Relaxed crystal structures

Nd3ErO6 (R-3), relaxed in r2SCAN:
{"group": "R-3", "cell": {"a": 9.941, "c": 11.55}, "sites": [["Nd", "18f", 0.039, 0.2662, 0.2083], ["Er", "3a", 0, 0, 0], ["Er", "3b", 0, 0, 0.5], ["O", "18f", 0.0276, 0.1848, 0.877], ["O", "18f", 0.0282, 0.212, 0.4051]]}

SmBi3O6 (R-3), relaxed in r2SCAN:
{"group": "R-3", "cell": {"a": 10.43, "c": 11.365}, "sites": [["Bi", "18f", 0.0496, 0.2552, 0.2099], ["Sm", "3a", 0, 0, 0], ["Sm", "3b", 0, 0, 0.5], ["O", "18f", 0.0226, 0.1752, 0.8598], ["O", "18f", 0.0488, 0.2074, 0.3906]]}
